Relaxed structures from a DFT study of Ta on W's site beside a vacancy of S in free-standing monolayer 2H-WS2

They can include metastable forms and reference structures, such as a clean host or a free molecule. Learned potentials proposed many of the starting structures, and made any amorphous part.

A slab (S71TaW35, charge +2, net moment 1 μB), relaxed in r2SCAN+rVV10:
107
Lattice="19.0199 0 0 -9.5099 16.4717 0 0 0 19" pbc="T T F"
S -0.002 1.87 7.899
S 3.192 1.857 7.903
S 15.832 1.853 7.902
S -1.614 4.595 7.896
S 1.617 4.589 7.895
S 0 7.325 7.946
S -7.905 15.518 7.894
S 7.908 15.522 7.896
S 4.738 15.555 7.947
S 6.348 1.839 7.964
S 9.509 1.837 7.975
S 12.674 1.841 7.962
S 4.768 4.587 7.964
S 7.93 4.581 7.98
S 11.092 4.58 7.98
S 14.252 4.585 7.963
S -3.177 7.324 7.961
S 3.179 7.325 7.961
S 6.344 7.321 7.979
S 9.51 7.321 7.987
S 12.678 7.322 7.978
S -4.753 10.06 7.974
S -1.584 10.066 7.963
S 1.586 10.064 7.963
S 4.753 10.06 7.973
S 7.926 10.058 7.98
S 11.096 10.056 7.98
S -6.329 12.793 7.963
S -3.164 12.806 7.965
S 0 12.811 7.965
S 3.167 12.807 7.964
S 6.332 12.792 7.963
S 9.51 12.797 7.967
S -4.742 15.557 7.95
S -1.578 15.559 7.964
S 1.58 15.558 7.964
Ta 0.015 0.011 9.419
W -1.585 2.772 9.416
W 1.584 2.76 9.417
W 3.154 0.026 9.474
W 6.342 0.001 9.519
W 9.513 0.004 9.53
W 12.677 0.008 9.517
W 15.858 0.015 9.469
W 11.099 2.744 9.536
W 14.279 2.749 9.512
W 4.75 2.752 9.514
W 7.921 2.75 9.537
W -3.166 5.488 9.515
W 0.004 5.462 9.472
W 3.164 5.491 9.515
W 6.342 5.489 9.538
W 9.513 5.493 9.546
W 12.678 5.494 9.538
W -4.749 8.234 9.535
W -1.586 8.23 9.516
W 1.586 8.226 9.517
W 4.755 8.235 9.535
W 7.92 8.236 9.545
W 11.099 8.23 9.545
W -6.339 10.977 9.534
W -3.164 10.975 9.529
W 0.003 10.98 9.524
W 3.164 10.98 9.529
W 6.337 10.971 9.534
W 9.514 10.985 9.536
W -7.913 13.714 9.512
W -4.751 13.732 9.517
W -1.587 13.729 9.525
W 1.586 13.723 9.525
W 4.759 13.731 9.517
W 7.911 13.726 9.51
S 3.095 1.842 11.028
S 15.931 1.84 11.026
S -1.551 4.525 11.033
S 1.552 4.518 11.032
S -7.932 15.594 11.042
S 7.935 15.601 11.037
S 6.324 1.829 11.083
S 9.51 1.829 11.095
S 12.7 1.83 11.082
S 4.742 4.572 11.082
S 7.922 4.574 11.103
S 11.101 4.572 11.102
S 14.278 4.57 11.081
S -3.156 7.309 11.085
S 0.001 7.284 11.059
S 3.158 7.31 11.085
S 6.334 7.319 11.102
S 9.51 7.321 11.106
S 12.689 7.32 11.103
S -4.746 10.065 11.094
S -1.578 10.057 11.085
S 1.581 10.056 11.085
S 4.747 10.065 11.094
S 7.924 10.071 11.099
S 11.098 10.069 11.099
S -6.334 12.819 11.08
S -3.17 12.815 11.083
S 0 12.81 11.086
S 3.173 12.816 11.084
S 6.338 12.819 11.079
S 9.51 12.827 11.074
S -4.778 15.578 11.058
S -1.588 15.558 11.086
S 1.592 15.558 11.085
S 4.776 15.577 11.057

A slab (S71TaW35, charge +2, net moment 1 μB), relaxed in r2SCAN+rVV10:
107
Lattice="19.0199 0 0 -9.5099 16.4717 0 0 0 19" pbc="T T F"
S 0 1.866 7.835
S -1.602 4.582 7.948
S 6.341 1.834 8.027
S 9.507 1.837 8.037
S 12.68 1.838 8.026
S 15.847 1.846 7.961
S 3.172 1.851 7.969
S 1.603 4.575 7.954
S 4.76 4.582 8.02
S 7.929 4.579 8.04
S 11.092 4.576 8.039
S 14.254 4.583 8.018
S -3.176 7.322 8.016
S -0.003 7.335 7.995
S 3.177 7.324 8.015
S 6.343 7.318 8.037
S 9.508 7.322 8.047
S 12.678 7.322 8.036
S -4.757 10.063 8.034
S -1.585 10.072 8.018
S 1.586 10.068 8.019
S 4.753 10.062 8.034
S 7.929 10.062 8.041
S 11.093 10.06 8.041
S -6.326 12.798 8.025
S -3.166 12.808 8.025
S -0.002 12.814 8.023
S 3.166 12.81 8.024
S 6.327 12.794 8.023
S 9.509 12.814 8.037
S -7.919 15.535 7.98
S 7.92 15.537 7.979
S -4.743 15.558 8.013
S -1.578 15.56 8.025
S 1.578 15.557 8.024
S 4.738 15.557 8.011
W 3.155 0.019 9.54
W 15.86 0.013 9.537
Ta 0.003 0.114 9.504
W -1.525 2.737 9.456
W 1.519 2.728 9.469
W 0.003 5.468 9.517
W 6.34 -0.001 9.581
W 9.514 0.001 9.592
W 12.675 0.004 9.58
W 4.739 2.746 9.572
W 7.917 2.75 9.597
W 11.098 2.742 9.597
W 14.293 2.747 9.568
W -3.163 5.479 9.562
W 3.158 5.488 9.564
W 6.333 5.485 9.596
W 9.513 5.489 9.605
W 12.683 5.492 9.595
W -4.746 8.231 9.592
W -1.584 8.235 9.57
W 1.579 8.228 9.57
W 4.752 8.229 9.592
W 7.918 8.237 9.605
W 11.098 8.232 9.605
W -3.166 10.977 9.588
W 0.003 10.98 9.581
W 3.162 10.983 9.587
W 6.339 10.975 9.596
W 9.513 10.993 9.6
W 12.678 10.979 9.596
W -7.898 13.72 9.58
W -4.749 13.733 9.581
W -1.586 13.73 9.586
W 1.582 13.725 9.586
W 4.755 13.733 9.58
W 7.895 13.723 9.579
S 3.068 1.843 11.078
S 6.315 1.827 11.142
S 12.709 1.831 11.139
S 15.956 1.839 11.073
S -1.529 4.502 11.07
S 1.53 4.503 11.074
S 4.729 4.569 11.136
S 14.287 4.569 11.135
S -3.151 7.3 11.136
S -0.003 7.288 11.112
S 3.151 7.305 11.137
S -1.578 10.058 11.143
S 1.579 10.054 11.142
S -6.326 12.819 11.148
S -3.169 12.812 11.147
S -0.002 12.81 11.147
S 3.17 12.816 11.146
S 6.327 12.816 11.148
S 9.507 12.838 11.136
S -7.939 15.607 11.099
S -4.773 15.576 11.126
S -1.586 15.558 11.149
S 1.588 15.555 11.149
S 4.769 15.576 11.124
S 7.938 15.61 11.096
S 9.508 1.83 11.156
S 7.919 4.573 11.161
S 11.103 4.57 11.161
S 6.33 7.315 11.16
S 9.508 7.322 11.165
S 12.692 7.318 11.16
S -4.747 10.063 11.153
S 4.743 10.063 11.151
S 7.924 10.071 11.161
S 11.097 10.068 11.161

A slab (S71TaW35, charge +1), relaxed in r2SCAN+rVV10:
107
Lattice="19.0199 0 0 -9.5099 16.4717 0 0 0 19" pbc="T T F"
S 0 1.863 7.837
S -1.601 4.577 7.948
S 1.601 4.577 7.947
S 6.341 1.836 8.025
S 9.511 1.838 8.037
S 12.681 1.836 8.028
S 3.174 1.851 7.964
S 15.846 1.851 7.966
S 4.765 4.583 8.016
S 7.93 4.576 8.037
S 11.092 4.576 8.038
S 14.256 4.583 8.019
S -3.176 7.321 8.014
S 0 7.336 7.992
S 3.176 7.322 8.012
S 6.341 7.319 8.034
S 9.511 7.322 8.044
S 12.68 7.319 8.035
S -4.753 10.063 8.032
S -1.583 10.069 8.017
S 1.584 10.07 8.017
S 4.754 10.064 8.032
S 7.928 10.061 8.04
S 11.092 10.061 8.04
S -6.326 12.797 8.024
S -3.165 12.809 8.024
S 0.001 12.816 8.023
S 3.166 12.81 8.025
S 6.326 12.797 8.026
S 9.51 12.816 8.035
S -7.919 15.537 7.98
S 7.919 15.538 7.981
S -4.739 15.56 8.012
S -1.576 15.559 8.025
S 1.578 15.559 8.026
S 4.74 15.56 8.015
W 3.154 0.017 9.538
W 15.867 0.016 9.541
Ta 0.001 0.114 9.508
W -1.527 2.729 9.46
W 1.528 2.729 9.459
W 0.001 5.473 9.515
W 6.347 0.001 9.581
W 9.51 0.006 9.593
W 12.674 0.001 9.584
W 7.915 2.744 9.597
W 11.105 2.744 9.598
W 4.733 2.755 9.567
W 14.288 2.755 9.57
W -3.155 5.478 9.562
W 3.156 5.478 9.56
W 6.34 5.487 9.592
W 9.51 5.494 9.603
W 12.681 5.487 9.594
W -4.748 8.234 9.59
W -1.585 8.229 9.568
W 1.586 8.229 9.568
W 4.748 8.234 9.589
W 7.917 8.232 9.602
W 11.104 8.232 9.602
W -3.16 10.978 9.586
W 0 10.984 9.581
W 3.161 10.978 9.587
W 6.342 10.975 9.594
W 9.51 10.997 9.598
W 12.679 10.975 9.594
W -7.896 13.722 9.578
W -4.751 13.738 9.58
W -1.586 13.727 9.586
W 1.587 13.727 9.587
W 4.752 13.737 9.582
W 7.897 13.722 9.579
S 3.065 1.843 11.078
S 6.311 1.83 11.141
S 12.709 1.831 11.144
S 15.957 1.843 11.08
S -1.529 4.505 11.072
S 1.531 4.505 11.07
S 4.731 4.571 11.135
S 14.289 4.571 11.138
S -3.151 7.301 11.136
S 0.001 7.287 11.11
S 3.152 7.3 11.135
S -1.577 10.054 11.141
S 1.578 10.054 11.141
S -6.326 12.817 11.144
S -3.169 12.813 11.145
S 0 12.81 11.147
S 3.169 12.813 11.147
S 6.327 12.816 11.146
S 9.511 12.838 11.135
S -7.936 15.607 11.098
S -4.77 15.579 11.124
S -1.587 15.557 11.15
S 4.772 15.579 11.127
S 7.938 15.606 11.099
S 9.51 1.833 11.157
S 7.919 4.572 11.16
S 11.101 4.573 11.161
S 6.327 7.315 11.157
S 9.51 7.323 11.163
S 12.693 7.316 11.159
S -4.744 10.063 11.151
S 4.745 10.063 11.151
S 7.924 10.068 11.159
S 11.096 10.069 11.158
S 1.587 15.557 11.151

A slab (S71TaW35, charge +1, net moment 2 μB), relaxed in r2SCAN+rVV10:
107
Lattice="19.0199 0 0 -9.5099 16.4717 0 0 0 19" pbc="T T F"
S 0 1.869 7.831
S 3.173 1.849 7.965
S 6.342 1.836 8.026
S 9.51 1.836 8.038
S 12.678 1.836 8.026
S 15.847 1.849 7.964
S -1.604 4.578 7.952
S 1.604 4.578 7.952
S 4.763 4.583 8.02
S 7.928 4.578 8.041
S 11.092 4.578 8.041
S 14.257 4.583 8.019
S -3.177 7.324 8.017
S 0 7.335 7.997
S 3.177 7.324 8.017
S 6.343 7.32 8.039
S 9.51 7.321 8.048
S 12.677 7.321 8.039
S -4.755 10.063 8.036
S -1.586 10.07 8.021
S 1.586 10.07 8.021
S 4.755 10.063 8.036
S 7.927 10.061 8.042
S 11.093 10.061 8.042
S -6.327 12.796 8.022
S -3.167 12.809 8.027
S 0 12.814 8.026
S 3.167 12.809 8.026
S 6.327 12.795 8.022
S 9.51 12.812 8.037
S -7.918 15.534 7.977
S 7.919 15.534 7.977
S -4.741 15.556 8.01
S -1.579 15.558 8.026
S 1.579 15.558 8.026
S 4.741 15.556 8.01
W 3.159 0.019 9.538
W 15.861 0.019 9.538
Ta 0 0.115 9.499
W -1.521 2.732 9.463
W 1.52 2.732 9.464
W 0 5.466 9.518
W 6.339 0.002 9.582
W 9.51 -0.001 9.594
W 12.681 0.002 9.582
W 4.736 2.745 9.571
W 7.921 2.747 9.599
W 11.098 2.747 9.599
W 14.284 2.745 9.57
W -3.163 5.483 9.564
W 3.162 5.483 9.565
W 6.333 5.489 9.598
W 9.51 5.487 9.608
W 12.686 5.489 9.598
W -4.75 8.229 9.595
W -1.581 8.232 9.573
W 1.581 8.232 9.573
W 4.75 8.229 9.595
W 7.922 8.236 9.607
W 11.098 8.236 9.607
W -6.34 10.98 9.599
W -3.166 10.981 9.591
W 0 10.979 9.585
W 3.166 10.981 9.591
W 6.34 10.979 9.599
W 9.51 10.989 9.602
W -7.897 13.72 9.58
W -4.755 13.731 9.583
W -1.583 13.729 9.589
W 1.584 13.729 9.589
W 4.755 13.731 9.582
W 7.897 13.72 9.58
S 3.069 1.841 11.079
S 6.313 1.829 11.145
S 12.707 1.829 11.144
S 15.951 1.841 11.078
S -1.531 4.501 11.076
S 1.53 4.501 11.077
S 4.731 4.568 11.14
S 14.289 4.568 11.139
S -3.151 7.302 11.14
S 0 7.286 11.115
S 3.151 7.302 11.14
S -1.579 10.056 11.146
S 1.579 10.056 11.146
S -3.171 12.815 11.15
S 3.171 12.815 11.149
S 9.51 12.837 11.139
S -7.94 15.609 11.101
S -4.774 15.577 11.127
S 4.774 15.577 11.127
S 7.94 15.609 11.1
S 9.51 1.83 11.159
S 7.918 4.571 11.164
S 11.102 4.571 11.164
S 6.33 7.316 11.164
S 9.51 7.321 11.169
S 12.69 7.316 11.164
S -4.747 10.064 11.156
S 4.747 10.064 11.156
S 7.924 10.07 11.166
S 11.096 10.07 11.166
S -6.328 12.818 11.154
S 0 12.81 11.15
S 6.329 12.818 11.154
S -1.589 15.558 11.152
S 1.589 15.558 11.151

A slab (S71TaW35, net moment 1 μB), relaxed in r2SCAN+rVV10:
107
Lattice="19.0199 0 0 -9.5099 16.4717 0 0 0 19" pbc="T T F"
S 0 1.864 7.832
S -1.602 4.576 7.95
S 1.601 4.576 7.949
S 6.341 1.837 8.025
S 9.51 1.837 8.038
S 12.679 1.837 8.027
S 3.171 1.852 7.965
S 15.848 1.851 7.966
S 4.763 4.581 8.018
S 7.928 4.577 8.04
S 11.092 4.577 8.04
S 14.257 4.581 8.019
S -3.176 7.32 8.015
S 0 7.334 7.993
S 3.175 7.321 8.014
S 6.342 7.32 8.037
S 9.51 7.32 8.046
S 12.678 7.319 8.037
S -4.754 10.061 8.034
S -1.586 10.069 8.02
S 1.585 10.07 8.019
S 4.754 10.062 8.034
S 7.926 10.062 8.041
S 11.093 10.061 8.041
S -6.328 12.797 8.023
S -3.166 12.81 8.026
S 0 12.815 8.026
S 3.166 12.811 8.027
S 6.327 12.798 8.024
S 9.51 12.813 8.037
S -7.92 15.537 7.978
S 7.918 15.538 7.979
S -4.742 15.558 8.01
S -1.579 15.56 8.026
S 1.58 15.56 8.027
S 4.741 15.558 8.012
W 3.155 0.021 9.538
W 15.864 0.02 9.54
Ta 0 0.118 9.506
W -1.522 2.728 9.462
W 1.522 2.729 9.462
W 0 5.469 9.518
W 6.341 0.003 9.582
W 9.51 0.003 9.594
W 12.679 0.003 9.584
W 7.917 2.746 9.599
W 11.102 2.746 9.6
W 4.733 2.751 9.569
W 14.287 2.751 9.571
W -3.158 5.478 9.564
W 3.158 5.478 9.563
W 6.336 5.488 9.596
W 9.51 5.49 9.606
W 12.684 5.488 9.597
W -4.748 8.23 9.593
W -1.584 8.229 9.571
W 1.584 8.229 9.571
W 4.748 8.23 9.593
W 7.92 8.234 9.605
W 11.099 8.234 9.605
W -6.339 10.978 9.597
W -3.165 10.979 9.589
W 0 10.98 9.584
W 3.164 10.979 9.589
W 6.339 10.978 9.597
W 9.51 10.99 9.601
W -7.899 13.722 9.58
W -4.754 13.734 9.582
W -1.585 13.729 9.588
W 1.585 13.729 9.589
W 4.754 13.734 9.583
W 7.899 13.722 9.58
S 3.064 1.843 11.083
S 6.31 1.831 11.145
S 12.709 1.832 11.147
S 15.956 1.843 11.084
S -1.531 4.502 11.078
S 1.531 4.503 11.077
S 4.73 4.568 11.14
S 14.289 4.569 11.142
S -3.151 7.299 11.14
S 0 7.284 11.113
S 3.151 7.299 11.139
S -1.579 10.054 11.144
S 1.579 10.054 11.144
S -3.171 12.815 11.148
S 0 12.81 11.15
S 3.17 12.815 11.149
S 9.51 12.835 11.139
S -7.938 15.61 11.103
S -4.775 15.579 11.127
S 4.775 15.579 11.129
S 7.938 15.609 11.103
S 9.509 1.831 11.16
S 7.917 4.572 11.164
S 11.102 4.573 11.165
S 6.328 7.316 11.162
S 9.51 7.321 11.168
S 12.691 7.316 11.162
S -4.746 10.062 11.155
S 4.745 10.061 11.155
S 7.923 10.069 11.163
S 11.097 10.069 11.163
S -6.329 12.819 11.15
S 6.329 12.818 11.151
S -1.59 15.56 11.152
S 1.589 15.56 11.153

A slab (S71TaW35, net moment 1 μB), relaxed in r2SCAN+rVV10:
107
Lattice="19.0199 0 0 -9.5099 16.4717 0 0 0 19" pbc="T T F"
S 0 1.862 7.832
S -1.602 4.575 7.949
S 1.602 4.576 7.949
S 6.34 1.836 8.026
S 9.51 1.836 8.038
S 12.679 1.836 8.025
S 3.172 1.85 7.965
S 15.848 1.85 7.964
S 4.763 4.58 8.018
S 7.928 4.576 8.04
S 11.092 4.576 8.04
S 14.256 4.58 8.018
S -3.176 7.32 8.014
S 0 7.333 7.993
S 3.176 7.32 8.014
S 6.342 7.319 8.037
S 9.51 7.319 8.046
S 12.678 7.319 8.037
S -4.754 10.061 8.033
S -1.586 10.069 8.019
S 1.585 10.068 8.019
S 4.754 10.061 8.033
S 7.926 10.06 8.04
S 11.093 10.06 8.04
S -6.328 12.797 8.023
S -3.166 12.81 8.026
S 0 12.814 8.025
S 3.166 12.81 8.026
S 6.328 12.797 8.023
S 9.51 12.812 8.035
S -7.92 15.537 7.978
S 7.919 15.536 7.977
S -4.742 15.558 8.01
S -1.58 15.559 8.026
S 1.579 15.559 8.026
S 4.741 15.558 8.01
W 3.155 0.019 9.538
W 15.864 0.019 9.538
Ta -0.001 0.115 9.506
W -1.522 2.727 9.461
W 1.522 2.728 9.461
W 0 5.468 9.517
W 6.34 0.002 9.583
W 9.51 0.002 9.594
W 12.679 0.002 9.583
W 7.917 2.745 9.599
W 11.102 2.745 9.599
W 4.733 2.751 9.57
W 14.287 2.75 9.569
W -3.158 5.477 9.563
W 3.158 5.478 9.563
W 6.336 5.487 9.596
W 9.51 5.489 9.606
W 12.684 5.487 9.596
W -4.748 8.229 9.593
W -1.584 8.228 9.571
W 1.584 8.228 9.571
W 4.748 8.229 9.593
W 7.92 8.233 9.605
W 11.099 8.233 9.605
W -6.339 10.977 9.596
W -3.165 10.978 9.589
W 0 10.979 9.583
W 3.164 10.978 9.589
W 6.339 10.977 9.596
W 9.51 10.989 9.6
W -7.9 13.721 9.579
W -4.754 13.734 9.582
W -1.585 13.728 9.588
W 1.585 13.728 9.588
W 4.754 13.733 9.581
W 7.899 13.722 9.579
S 3.063 1.843 11.083
S 6.31 1.831 11.146
S 12.709 1.831 11.146
S 15.956 1.842 11.082
S -1.531 4.501 11.077
S 1.531 4.502 11.077
S 4.73 4.568 11.141
S 14.289 4.568 11.141
S -3.151 7.298 11.139
S 0 7.283 11.112
S 3.151 7.298 11.14
S -1.58 10.053 11.143
S 1.579 10.053 11.144
S -3.171 12.814 11.148
S 0 12.809 11.149
S 3.17 12.814 11.148
S 6.329 12.817 11.15
S 9.51 12.835 11.138
S -7.939 15.608 11.102
S -4.776 15.578 11.127
S 4.775 15.578 11.127
S 7.937 15.607 11.103
S 9.51 1.83 11.16
S 7.917 4.572 11.164
S 11.102 4.572 11.164
S 6.329 7.315 11.162
S 9.51 7.32 11.168
S 12.691 7.315 11.162
S -4.746 10.061 11.154
S 4.746 10.061 11.154
S 7.923 10.069 11.162
S 11.097 10.069 11.163
S -6.33 12.818 11.15
S -1.59 15.558 11.152
S 1.59 15.558 11.152

A slab (S71TaW35, charge +1), relaxed in HSE06:
107
Lattice="18.9535 0 0 -9.4768 16.4142 0 0 0 19" pbc="T T F"
S 0 1.856 7.84
S -1.598 4.562 7.947
S 1.598 4.562 7.947
S 3.167 1.849 7.968
S 6.32 1.832 8.03
S 9.477 1.835 8.042
S 12.634 1.831 8.031
S 15.786 1.849 7.969
S 4.75 4.568 8.019
S 7.903 4.562 8.041
S 11.051 4.562 8.041
S 14.203 4.568 8.019
S -3.166 7.296 8.012
S 0 7.311 7.989
S 3.166 7.296 8.011
S 6.319 7.293 8.036
S 9.477 7.297 8.048
S 12.634 7.293 8.036
S -4.737 10.028 8.034
S -1.578 10.035 8.016
S 1.578 10.035 8.016
S 4.737 10.028 8.034
S 7.902 10.026 8.043
S 11.052 10.026 8.043
S -6.295 12.749 8.024
S 6.295 12.749 8.024
S -3.152 12.767 8.027
S 0 12.773 8.025
S 3.152 12.767 8.027
S 9.477 12.781 8.046
S -7.89 15.483 8
S -4.72 15.509 8.018
S -1.57 15.508 8.028
S 1.57 15.508 8.028
S 4.72 15.509 8.018
S 7.889 15.483 8
W 3.145 0.02 9.542
W 15.809 0.02 9.543
Ta -0.001 0.137 9.528
W -1.527 2.721 9.457
W 1.527 2.722 9.456
W 0 5.455 9.51
W 6.327 0.003 9.584
W 9.477 0.007 9.594
W 12.626 0.003 9.584
W 4.718 2.749 9.569
W 7.888 2.738 9.599
W 11.065 2.738 9.599
W 14.235 2.748 9.57
W -3.147 5.461 9.558
W 3.147 5.461 9.558
W 6.318 5.47 9.593
W 9.477 5.475 9.604
W 12.636 5.47 9.593
W -4.732 8.202 9.588
W -1.58 8.201 9.563
W 1.58 8.201 9.563
W 4.732 8.203 9.588
W 7.888 8.205 9.602
W 11.065 8.205 9.602
W -3.148 10.94 9.584
W 0 10.944 9.578
W 3.148 10.94 9.584
W 6.321 10.937 9.594
W 12.633 10.937 9.594
W 9.477 10.962 9.6
W -7.847 13.665 9.583
W -4.733 13.69 9.581
W -1.579 13.682 9.586
W 1.579 13.682 9.586
W 4.733 13.69 9.581
W 7.847 13.665 9.583
S 3.057 1.843 11.079
S 6.29 1.827 11.141
S 12.663 1.827 11.142
S 15.896 1.843 11.079
S -1.526 4.493 11.064
S 1.526 4.493 11.064
S 4.715 4.559 11.134
S 14.239 4.559 11.134
S -3.14 7.275 11.13
S 0 7.261 11.101
S 3.14 7.276 11.129
S -4.726 10.026 11.144
S -1.571 10.017 11.134
S 1.571 10.017 11.134
S 4.726 10.026 11.144
S -6.291 12.765 11.148
S -3.155 12.768 11.141
S 0 12.765 11.141
S 3.155 12.768 11.141
S 6.291 12.765 11.148
S 9.477 12.798 11.129
S -7.9 15.544 11.097
S -4.75 15.527 11.123
S -1.579 15.505 11.149
S 1.579 15.504 11.149
S 4.749 15.527 11.123
S 7.9 15.544 11.097
S 9.477 1.829 11.155
S 7.891 4.559 11.159
S 11.062 4.559 11.159
S 6.304 7.291 11.155
S 9.477 7.299 11.16
S 12.649 7.291 11.155
S 7.896 10.033 11.156
S 11.057 10.033 11.156

A slab (S71TaW35, net moment 1 μB), relaxed in HSE06:
107
Lattice="18.9535 0 0 -9.4768 16.4142 0 0 0 19" pbc="T T F"
S 0 1.862 7.835
S 3.162 1.848 7.97
S 6.32 1.832 8.03
S 9.476 1.832 8.043
S 12.633 1.832 8.03
S 15.791 1.848 7.969
S -1.599 4.561 7.951
S 1.599 4.561 7.952
S 4.748 4.566 8.023
S 7.9 4.563 8.045
S 11.053 4.563 8.045
S 14.205 4.566 8.022
S -3.165 7.296 8.018
S 0 7.309 7.995
S 3.165 7.296 8.018
S 6.321 7.295 8.042
S 12.633 7.295 8.042
S -4.737 10.026 8.038
S -1.581 10.036 8.023
S 1.58 10.036 8.023
S 4.737 10.026 8.038
S 7.898 10.027 8.046
S 11.055 10.027 8.046
S -6.3 12.751 8.026
S -3.154 12.767 8.03
S 0 12.771 8.03
S 3.153 12.767 8.03
S 6.3 12.751 8.025
S 9.477 12.771 8.046
S -7.889 15.482 7.989
S -4.724 15.505 8.015
S -1.574 15.508 8.031
S 1.574 15.508 8.031
S 4.723 15.505 8.014
S 7.89 15.482 7.989
S 9.477 7.295 8.052
W 3.148 0.024 9.54
W 15.805 0.024 9.539
Ta 0 0.129 9.512
W -1.519 2.722 9.461
W 1.519 2.723 9.461
W 0 5.449 9.515
W 6.318 0.005 9.584
W 9.477 0.004 9.595
W 12.635 0.005 9.583
W 4.718 2.743 9.571
W 7.891 2.738 9.6
W 11.062 2.738 9.6
W 14.235 2.743 9.57
W -3.149 5.46 9.563
W 3.148 5.461 9.563
W 6.314 5.471 9.597
W 9.477 5.471 9.608
W 12.639 5.471 9.597
W -4.732 8.2 9.593
W -1.578 8.201 9.569
W 1.578 8.201 9.569
W 4.732 8.2 9.593
W 7.893 8.207 9.606
W 11.06 8.207 9.606
W -6.316 10.94 9.597
W -3.154 10.942 9.589
W 0 10.942 9.583
W 3.154 10.942 9.589
W 6.315 10.94 9.597
W 9.477 10.95 9.602
W -7.86 13.67 9.582
W -4.736 13.686 9.583
W -1.578 13.683 9.589
W 1.578 13.683 9.589
W 4.736 13.686 9.582
W 7.86 13.67 9.582
S 3.056 1.84 11.081
S 6.29 1.827 11.143
S 12.664 1.827 11.142
S 15.898 1.84 11.08
S -1.526 4.49 11.073
S 1.526 4.49 11.073
S 4.714 4.554 11.138
S 14.239 4.554 11.137
S -3.139 7.274 11.135
S 0 7.257 11.106
S 3.139 7.274 11.135
S -1.574 10.019 11.138
S 1.574 10.019 11.139
S -3.158 12.771 11.144
S 0 12.765 11.145
S 3.158 12.772 11.144
S 9.477 12.793 11.132
S -4.758 15.526 11.124
S -1.584 15.507 11.148
S 1.584 15.507 11.148
S 4.758 15.526 11.124
S -7.905 15.55 11.1
S 7.905 15.551 11.1
S 9.477 1.826 11.156
S 7.89 4.558 11.161
S 11.064 4.558 11.161
S 6.307 7.292 11.158
S 9.477 7.296 11.165
S 12.647 7.292 11.158
S -4.728 10.026 11.15
S 4.728 10.026 11.15
S 7.894 10.035 11.16
S 11.059 10.035 11.16
S -6.301 12.771 11.15
S 6.3 12.771 11.15

A slab (S71TaW35, charge -1), relaxed in r2SCAN+rVV10:
107
Lattice="19.0199 0 0 -9.5099 16.4717 0 0 0 19" pbc="T T F"
S -0.001 1.857 7.832
S 3.166 1.848 7.964
S 6.339 1.836 8.022
S 9.51 1.835 8.038
S 12.681 1.836 8.024
S 15.853 1.848 7.966
S -1.601 4.573 7.953
S 1.599 4.573 7.952
S 4.76 4.58 8.018
S 7.926 4.577 8.04
S 11.094 4.577 8.042
S 14.259 4.58 8.02
S -3.175 7.32 8.017
S 0 7.333 7.995
S 3.174 7.32 8.017
S 6.342 7.321 8.039
S 9.51 7.32 8.046
S 12.678 7.32 8.04
S -4.756 10.063 8.033
S -1.587 10.07 8.022
S 1.587 10.07 8.022
S 4.756 10.063 8.033
S 7.924 10.062 8.04
S 11.095 10.062 8.04
S -6.34 12.803 8.021
S -3.17 12.81 8.025
S 0 12.813 8.026
S 3.169 12.811 8.026
S 6.339 12.803 8.023
S 9.509 12.802 8.023
S -7.918 15.535 7.952
S 7.916 15.535 7.953
S -4.746 15.555 8.004
S -1.582 15.559 8.026
S 1.582 15.559 8.027
S 4.746 15.555 8.007
W 3.154 0.02 9.532
W 15.865 0.02 9.534
Ta 0 0.078 9.48
W -1.512 2.727 9.464
W 1.511 2.727 9.463
W 0 5.468 9.519
W 6.333 0.003 9.579
W 9.51 0.001 9.593
W 12.686 0.003 9.581
W 4.731 2.747 9.566
W 7.917 2.744 9.597
W 11.102 2.744 9.598
W 14.288 2.748 9.569
W -3.157 5.477 9.566
W 3.157 5.477 9.564
W 6.333 5.488 9.596
W 9.51 5.489 9.607
W 12.686 5.488 9.597
W -4.748 8.231 9.594
W -1.583 8.229 9.573
W 1.583 8.229 9.573
W 4.748 8.231 9.594
W 7.923 8.235 9.605
W 11.097 8.235 9.606
W -6.337 10.983 9.596
W -3.169 10.981 9.589
W 0 10.98 9.585
W 3.168 10.981 9.59
W 6.337 10.983 9.596
W 9.51 10.984 9.597
W -7.929 13.732 9.571
W -4.76 13.732 9.579
W -1.586 13.728 9.588
W 1.586 13.728 9.589
W 4.76 13.732 9.581
W 7.928 13.732 9.572
S 3.06 1.838 11.079
S 6.308 1.83 11.143
S 12.711 1.83 11.145
S 15.959 1.839 11.081
S -1.529 4.499 11.083
S 1.529 4.499 11.082
S 4.728 4.564 11.14
S 14.291 4.565 11.142
S -3.151 7.298 11.141
S 0 7.283 11.114
S 3.15 7.298 11.14
S -1.582 10.056 11.144
S 1.581 10.055 11.144
S -6.347 12.829 11.145
S -3.177 12.818 11.147
S -0.001 12.81 11.149
S 3.176 12.817 11.148
S 6.347 12.828 11.146
S 9.51 12.831 11.143
S -7.944 15.615 11.104
S -4.784 15.578 11.123
S -1.595 15.56 11.148
S 1.593 15.56 11.149
S 4.784 15.577 11.125
S 7.945 15.615 11.106
S 9.509 1.829 11.158
S 7.916 4.571 11.162
S 11.103 4.571 11.163
S 6.329 7.317 11.161
S 9.509 7.32 11.168
S 12.69 7.317 11.162
S -4.749 10.065 11.156
S 4.749 10.064 11.156
S 7.922 10.073 11.162
S 11.097 10.073 11.162
